Relaxed structures from a DFT study of TiBr4 adsorbed on amorphous Al2O3 with 7.2 OH per nm²

They can include metastable forms and reference structures, such as a clean host or a free molecule. Learned potentials proposed many of the starting structures, and made any amorphous part.

A slab (Al36Br4H14O61Ti), relaxed in r2SCAN+rVV10 with the first 52 atoms held:
116
Lattice="10.3634 0 0 -0.0736 10.699 0 0 0 33" pbc="T T F"
H 0.559 4.656 5
H 9.607 0.713 5.199
H 5.632 10.403 5.731
O 0.467 5.129 5.829
O 9.748 10.666 5.761
H 9.216 6.821 6.071
O 5.081 10.394 6.52
H 5.85 3.325 6.611
H 1.074 0.032 6.696
O 8.667 6.339 6.703
O 9.895 2.857 6.856
O 7.309 9.059 6.923
O 7.394 1.112 7.008
O 5.21 2.731 7.013
O 2.407 3.369 7.13
Al 9.449 4.684 7.081
Al 1.776 5.05 7.104
O 2.843 6.349 7.106
Al 8.641 10.293 7.097
O 1.708 0.529 7.281
Al 1.059 2.227 7.485
Al 5.694 1.061 7.626
O 7.882 4.029 7.639
O 9.609 8.793 7.656
Al 5.698 9.097 7.78
Al 8.473 2.212 7.85
Al 8.071 7.673 7.858
O 3.776 9.044 8.201
Al 3.864 3.176 8.336
O 0.419 4.942 8.326
O 9.387 0.712 8.424
Al 3.141 7.388 8.432
O 4.031 1.361 8.509
O 6.329 7.542 8.528
Al 2.936 10.63 8.5
O 5.972 10.427 8.972
Al 6.879 4.149 9.114
O 0.801 2.328 9.245
O 5.134 4.168 9.174
Al 10.305 8.272 9.16
O 1.593 7.613 9.329
O 9.011 7.104 9.36
O 7.605 2.534 9.503
O 2.728 4.054 9.619
Al 0.226 0.58 9.739
O 4.096 6.629 9.674
Al 0.954 4.024 9.782
O 1.936 10.629 9.955
O 7.274 5.504 10.122
Al 5.875 6.843 10.183
O 9.971 9.604 10.252
Al 4.009 4.947 10.604
Al 5.899 10.115 10.637
Al 8.876 5.932 10.712
O 10.078 4.579 10.957
Al 8.014 1.807 11.091
Al 1.99 7.268 11.084
O 9.736 1.304 11.203
O 6.383 8.444 11.188
O 4.388 10.556 11.459
O 6.9 0.537 11.568
O 2.467 5.639 11.574
O 5.252 5.957 11.602
Al 2.554 10.403 11.71
O 4.497 3.6 11.798
O 0.33 7.496 11.781
Al 10.08 9.17 11.907
O 2.783 8.53 12.023
O 7.612 3.058 12.242
O 2.264 1.472 12.261
O 8.624 5.952 12.498
O 0.895 10.23 12.558
Al 0.377 1.224 12.721
Al 3.482 2.563 12.765
Al 6.004 3.343 12.813
Al 9.739 4.44 12.829
Al 7.083 8.529 12.867
Al 5.282 0.247 13.02
O 8.829 8.694 13.012
Al 2.28 5.42 13.335
Al 5.173 6.149 13.299
O 0.157 2.902 13.352
O 5.021 1.92 13.493
O 0.578 5.568 13.561
Al 10.106 7.164 13.627
O 2.575 3.716 13.788
O 3.545 6.574 13.793
O 6.505 7.169 13.791
O 6.504 9.985 13.758
O 3.643 10.136 13.795
O 9.345 0.85 13.905
H 1.632 3.355 13.854
O 6.066 4.734 13.917
Al 2.873 8.351 13.852
Al 7.675 5.697 14.076
O 8.667 4.232 14.366
O 1.182 7.998 14.513
Al 9.081 2.535 14.568
H 3.26 10.57 14.589
Al 7.933 10.67 14.638
O 8.864 6.817 14.946
O 7.546 1.662 15.216
H 8.527 7.641 15.361
O 3.347 8.341 15.61
O 8.127 9.443 15.81
H 6.896 1.955 15.857
Br 1.608 0.155 16.134
H 4.093 8.667 16.121
O 10.052 2.631 16.173
H 0.324 1.885 16.352
H 0.122 3.478 16.377
Ti 1.617 8.026 16.509
H 8.765 9.487 16.531
Br 1.779 5.568 16.585
Br 10.017 8.134 17.888
Br 3.029 8.4 18.473

A slab (Al36Br4H14O61Ti), relaxed in r2SCAN+rVV10 with the first 52 atoms held:
116
Lattice="10.3634 0 0 -0.0736 10.699 0 0 0 33" pbc="T T F"
H 0.559 4.656 5
H 9.607 0.713 5.199
H 5.632 10.403 5.731
O 0.467 5.129 5.829
O 9.748 10.666 5.761
H 9.216 6.821 6.071
O 5.081 10.394 6.52
H 5.85 3.325 6.611
H 1.074 0.032 6.696
O 8.667 6.339 6.703
O 9.895 2.857 6.856
O 7.309 9.059 6.923
O 7.394 1.112 7.008
O 5.21 2.731 7.013
O 2.407 3.369 7.13
Al 9.449 4.684 7.081
Al 1.776 5.05 7.104
O 2.843 6.349 7.106
Al 8.641 10.293 7.097
O 1.708 0.529 7.281
Al 1.059 2.227 7.485
Al 5.694 1.061 7.626
O 7.882 4.029 7.639
O 9.609 8.793 7.656
Al 5.698 9.097 7.78
Al 8.473 2.212 7.85
Al 8.071 7.673 7.858
O 3.776 9.044 8.201
Al 3.864 3.176 8.336
O 0.419 4.942 8.326
O 9.387 0.712 8.424
Al 3.141 7.388 8.432
O 4.031 1.361 8.509
O 6.329 7.542 8.528
Al 2.936 10.63 8.5
O 5.972 10.427 8.972
Al 6.879 4.149 9.114
O 0.801 2.328 9.245
O 5.134 4.168 9.174
Al 10.305 8.272 9.16
O 1.593 7.613 9.329
O 9.011 7.104 9.36
O 7.605 2.534 9.503
O 2.728 4.054 9.619
Al 0.226 0.58 9.739
O 4.096 6.629 9.674
Al 0.954 4.024 9.782
O 1.936 10.629 9.955
O 7.274 5.504 10.122
Al 5.875 6.843 10.183
O 9.971 9.604 10.252
Al 4.009 4.947 10.604
Al 5.88 10.121 10.641
Al 8.89 5.935 10.7
O 10.055 4.553 10.944
Al 8.014 1.809 11.09
Al 1.996 7.273 11.082
O 9.735 1.306 11.212
O 6.371 8.457 11.203
O 4.387 10.553 11.501
O 6.882 0.546 11.582
O 2.473 5.646 11.571
O 5.24 5.968 11.613
O 0.284 7.435 11.671
Al 2.553 10.392 11.685
O 4.486 3.597 11.814
Al 10.102 9.136 11.899
O 2.757 8.53 12.062
O 7.62 3.108 12.188
O 2.302 1.441 12.287
O 8.616 5.935 12.504
O 0.895 10.23 12.527
Al 0.4 1.214 12.723
Al 3.511 2.537 12.815
Al 6.014 3.35 12.796
Al 9.682 4.359 12.8
Al 7.082 8.533 12.884
Al 5.373 0.23 13.043
O 8.831 8.617 12.963
O 0.196 2.892 13.341
Al 2.251 5.397 13.313
Al 5.147 6.154 13.315
O 5.082 1.911 13.494
O 0.542 5.512 13.525
Al 9.968 7.052 13.461
H 1.578 3.332 13.758
O 2.546 3.7 13.787
O 6.497 7.164 13.798
O 6.653 10.019 13.816
O 6.05 4.732 13.915
O 3.509 6.539 13.861
Al 2.883 8.329 13.938
O 3.933 9.964 13.903
O 9.425 0.858 13.962
Al 7.646 5.654 14.092
O 1.02 8.03 14.183
O 8.634 4.167 14.349
Al 9.241 2.53 14.712
Al 8.055 10.659 14.735
O 8.864 6.755 14.94
H 3.946 10.052 14.874
H 0.922 8.226 15.125
O 7.747 1.609 15.449
H 8.585 7.598 15.359
O 3.104 8.527 15.684
Br 1.77 0.785 15.806
O 8.456 9.391 15.843
H 7.026 1.928 15.997
O 10.26 3.023 16.167
H 9.998 3.949 16.303
H 3.131 7.757 16.253
H 8.978 9.579 16.624
Br 4.183 3.041 16.888
Br 1.606 5.373 16.87
Ti 1.771 2.919 16.954
Br 1.313 2.387 19.168

A slab (Al36Br4H14O61Ti), relaxed in r2SCAN+rVV10 with the first 52 atoms held:
116
Lattice="10.3634 0 0 -0.0736 10.699 0 0 0 33" pbc="T T F"
H 0.559 4.656 5
H 9.607 0.713 5.199
H 5.632 10.403 5.731
O 0.467 5.129 5.829
O 9.748 10.666 5.761
H 9.216 6.821 6.071
O 5.081 10.394 6.52
H 5.85 3.325 6.611
H 1.074 0.032 6.696
O 8.667 6.339 6.703
O 9.895 2.857 6.856
O 7.309 9.059 6.923
O 7.394 1.112 7.008
O 5.21 2.731 7.013
O 2.407 3.369 7.13
Al 9.449 4.684 7.081
Al 1.776 5.05 7.104
O 2.843 6.349 7.106
Al 8.641 10.293 7.097
O 1.708 0.529 7.281
Al 1.059 2.227 7.485
Al 5.694 1.061 7.626
O 7.882 4.029 7.639
O 9.609 8.793 7.656
Al 5.698 9.097 7.78
Al 8.473 2.212 7.85
Al 8.071 7.673 7.858
O 3.776 9.044 8.201
Al 3.864 3.176 8.336
O 0.419 4.942 8.326
O 9.387 0.712 8.424
Al 3.141 7.388 8.432
O 4.031 1.361 8.509
O 6.329 7.542 8.528
Al 2.936 10.63 8.5
O 5.972 10.427 8.972
Al 6.879 4.149 9.114
O 0.801 2.328 9.245
O 5.134 4.168 9.174
Al 10.305 8.272 9.16
O 1.593 7.613 9.329
O 9.011 7.104 9.36
O 7.605 2.534 9.503
O 2.728 4.054 9.619
Al 0.226 0.58 9.739
O 4.096 6.629 9.674
Al 0.954 4.024 9.782
O 1.936 10.629 9.955
O 7.274 5.504 10.122
Al 5.875 6.843 10.183
O 9.971 9.604 10.252
Al 4.009 4.947 10.604
Al 5.889 10.121 10.642
Al 8.888 5.942 10.695
O 10.04 4.546 10.936
Al 8.023 1.811 11.087
Al 1.994 7.257 11.085
O 9.75 1.317 11.223
O 6.379 8.457 11.204
O 4.395 10.543 11.501
O 6.896 0.548 11.576
O 2.47 5.635 11.579
O 5.242 5.967 11.612
O 0.272 7.42 11.661
Al 2.563 10.387 11.681
O 4.489 3.582 11.803
Al 10.102 9.12 11.894
O 2.749 8.526 12.055
O 7.639 3.116 12.186
O 2.312 1.428 12.302
O 8.6 5.936 12.499
O 0.894 10.211 12.527
Al 0.431 1.19 12.717
Al 6.011 3.343 12.779
Al 9.647 4.371 12.773
Al 3.49 2.571 12.863
Al 7.079 8.532 12.888
Al 5.369 0.231 13.046
O 8.831 8.617 12.967
O 0.266 2.914 13.316
Al 2.255 5.35 13.336
Al 5.137 6.147 13.316
O 5.09 1.91 13.494
O 0.527 5.497 13.505
Al 9.971 7.042 13.461
H 1.238 3.26 13.626
O 2.553 3.701 13.823
O 6.49 7.163 13.802
O 6.669 10.033 13.814
O 6.058 4.726 13.903
O 3.503 6.542 13.856
Al 2.88 8.312 13.931
O 3.959 9.932 13.9
O 9.434 0.92 13.958
Al 7.636 5.653 14.086
O 1.013 8.02 14.176
O 8.64 4.152 14.332
Al 8.08 10.666 14.719
Al 9.226 2.542 14.776
O 8.862 6.738 14.939
H 3.973 10.001 14.874
H 0.918 8.232 15.115
H 8.591 7.582 15.358
O 7.777 1.594 15.505
Br 1.829 0.813 15.732
O 3.077 8.537 15.682
O 8.516 9.396 15.811
H 7.026 1.898 16.022
O 10.335 3.072 16.122
H 10.093 4.002 16.267
H 3.124 7.768 16.252
H 9 9.592 16.614
Br 4.329 3.092 16.75
Ti 1.92 2.989 16.792
Br 1.698 5.437 16.783
Br 1.514 2.47 19.024

A slab (Al36Br4H14O61Ti), relaxed in r2SCAN+rVV10 with the first 52 atoms held:
116
Lattice="10.3634 0 0 -0.0736 10.699 0 0 0 33" pbc="T T F"
H 0.559 4.656 5
H 9.607 0.713 5.199
H 5.632 10.403 5.731
O 0.467 5.129 5.829
O 9.748 10.666 5.761
H 9.216 6.821 6.071
O 5.081 10.394 6.52
H 5.85 3.325 6.611
H 1.074 0.032 6.696
O 8.667 6.339 6.703
O 9.895 2.857 6.856
O 7.309 9.059 6.923
O 7.394 1.112 7.008
O 5.21 2.731 7.013
O 2.407 3.369 7.13
Al 9.449 4.684 7.081
Al 1.776 5.05 7.104
O 2.843 6.349 7.106
Al 8.641 10.293 7.097
O 1.708 0.529 7.281
Al 1.059 2.227 7.485
Al 5.694 1.061 7.626
O 7.882 4.029 7.639
O 9.609 8.793 7.656
Al 5.698 9.097 7.78
Al 8.473 2.212 7.85
Al 8.071 7.673 7.858
O 3.776 9.044 8.201
Al 3.864 3.176 8.336
O 0.419 4.942 8.326
O 9.387 0.712 8.424
Al 3.141 7.388 8.432
O 4.031 1.361 8.509
O 6.329 7.542 8.528
Al 2.936 10.63 8.5
O 5.972 10.427 8.972
Al 6.879 4.149 9.114
O 0.801 2.328 9.245
O 5.134 4.168 9.174
Al 10.305 8.272 9.16
O 1.593 7.613 9.329
O 9.011 7.104 9.36
O 7.605 2.534 9.503
O 2.728 4.054 9.619
Al 0.226 0.58 9.739
O 4.096 6.629 9.674
Al 0.954 4.024 9.782
O 1.936 10.629 9.955
O 7.274 5.504 10.122
Al 5.875 6.843 10.183
O 9.971 9.604 10.252
Al 4.009 4.947 10.604
Al 5.879 10.126 10.643
Al 8.892 5.931 10.709
O 10.063 4.55 10.958
Al 8.011 1.815 11.091
Al 1.992 7.276 11.077
O 9.731 1.319 11.191
O 6.358 8.45 11.191
O 4.375 10.543 11.495
O 6.87 0.566 11.573
O 2.459 5.645 11.562
O 5.231 5.974 11.621
O 0.277 7.424 11.67
Al 2.542 10.396 11.695
O 4.497 3.601 11.807
Al 10.092 9.138 11.899
O 2.738 8.528 12.068
O 7.639 3.122 12.198
O 2.286 1.447 12.292
O 8.62 5.909 12.524
O 0.881 10.235 12.531
Al 0.36 1.216 12.71
Al 3.505 2.544 12.787
Al 6.021 3.336 12.81
Al 9.653 4.316 12.815
Al 7.055 8.505 12.872
O 8.805 8.595 12.928
Al 5.324 0.224 13.047
Al 2.26 5.395 13.293
Al 5.145 6.144 13.329
O 0.18 2.869 13.376
Al 9.937 7.054 13.431
O 5.056 1.911 13.488
O 0.543 5.499 13.575
O 2.584 3.713 13.795
O 6.501 7.141 13.811
O 6.585 9.98 13.775
O 9.343 0.82 13.875
H 1.649 3.33 13.887
O 6.045 4.715 13.931
O 3.495 6.547 13.866
Al 2.839 8.341 13.945
O 3.83 10.032 13.892
Al 7.647 5.63 14.152
O 0.982 8.027 14.179
O 8.661 4.153 14.392
Al 9.196 2.471 14.726
Al 7.986 10.645 14.687
O 8.877 6.779 14.933
H 3.807 10.123 14.864
H 0.833 8.276 15.104
O 7.588 1.603 15.3
H 0.536 5.354 15.29
H 8.57 7.632 15.327
O 3.07 8.614 15.67
O 8.346 9.362 15.781
H 7.086 1.858 16.076
O 0.837 5.434 16.231
H 2.893 7.957 16.343
Br 0.126 2.223 16.645
H 8.898 9.484 16.558
Br 7.948 5.184 17.669
Ti 10.259 5.747 17.668
Br 0.141 8.086 18.026
Br 0.96 4.772 19.5

A slab (Al36H14O61), relaxed in r2SCAN+rVV10 with the first 52 atoms held:
111
Lattice="10.3634 0 0 -0.0736 10.699 0 0 0 29" pbc="T T F"
H 0.559 4.656 5
H 9.607 0.713 5.199
H 5.632 10.403 5.731
O 0.467 5.129 5.829
O 9.748 10.666 5.761
H 9.216 6.821 6.071
O 5.081 10.394 6.52
H 5.85 3.325 6.611
H 1.074 0.032 6.696
O 8.667 6.339 6.703
O 9.895 2.857 6.856
O 7.309 9.059 6.923
O 7.394 1.112 7.008
O 5.21 2.731 7.013
O 2.407 3.369 7.13
Al 9.449 4.684 7.081
Al 1.776 5.05 7.104
O 2.843 6.349 7.106
Al 8.641 10.293 7.097
O 1.708 0.529 7.281
Al 1.059 2.227 7.485
Al 5.694 1.061 7.626
O 7.882 4.029 7.639
O 9.609 8.793 7.656
Al 8.473 2.212 7.85
Al 5.698 9.097 7.78
Al 8.071 7.673 7.858
O 3.776 9.044 8.201
Al 3.864 3.176 8.336
O 0.419 4.942 8.326
O 9.387 0.712 8.424
Al 3.141 7.388 8.432
O 4.031 1.361 8.509
O 6.329 7.542 8.528
Al 2.936 10.63 8.5
O 5.972 10.427 8.972
Al 6.879 4.149 9.114
O 0.801 2.328 9.245
O 5.134 4.168 9.174
Al 10.305 8.272 9.16
O 1.593 7.613 9.329
O 9.011 7.104 9.36
O 7.605 2.534 9.503
O 2.728 4.054 9.619
Al 0.226 0.58 9.739
O 4.096 6.629 9.674
Al 0.954 4.024 9.782
O 1.936 10.629 9.955
O 7.274 5.504 10.122
Al 5.875 6.843 10.183
O 9.971 9.604 10.252
Al 4.009 4.947 10.604
Al 5.855 10.11 10.638
Al 8.925 5.986 10.726
O 10.063 4.561 10.961
Al 8.002 1.76 11.077
Al 1.95 7.263 11.078
O 9.72 1.323 11.17
O 6.333 8.432 11.171
O 4.363 10.557 11.495
O 6.89 0.504 11.562
O 2.457 5.639 11.576
O 5.227 5.953 11.619
O 0.198 7.356 11.582
Al 2.529 10.365 11.686
O 4.512 3.564 11.788
Al 10.117 9.077 11.911
O 2.72 8.524 12.024
O 2.255 1.461 12.28
O 7.651 2.892 12.414
O 8.604 5.926 12.521
O 0.871 10.244 12.491
Al 0.367 1.212 12.658
Al 3.48 2.543 12.762
Al 5.986 3.302 12.833
Al 9.729 4.431 12.817
Al 7.041 8.487 12.829
O 8.782 8.64 12.953
Al 5.254 0.186 13.077
O 0.089 2.872 13.3
Al 2.239 5.448 13.315
Al 5.104 6.154 13.32
O 5.009 1.893 13.521
O 0.544 5.503 13.619
Al 10.002 7.091 13.595
H 1.607 3.358 13.79
O 2.547 3.719 13.773
O 6.473 7.14 13.782
O 6.524 9.926 13.774
O 9.37 0.781 13.871
O 6.016 4.709 13.915
O 3.486 6.551 13.898
O 3.74 10.064 13.876
Al 2.678 8.35 13.977
Al 7.616 5.676 14.077
O 0.97 8.05 14.104
Al 8.848 2.472 14.289
O 8.614 4.22 14.372
Al 7.994 10.544 14.584
H 3.69 10.091 14.855
O 8.799 6.76 14.982
O 7.476 1.525 15.117
H 8.498 7.61 15.367
H 6.667 1.817 15.537
O 3.131 8.649 15.685
O 8.446 9.419 15.819
O 9.828 2.683 16.037
H 9.977 3.642 16.026
H 9.386 9.402 16.022
H 0.314 2.248 16.163
H 2.561 8.236 16.334
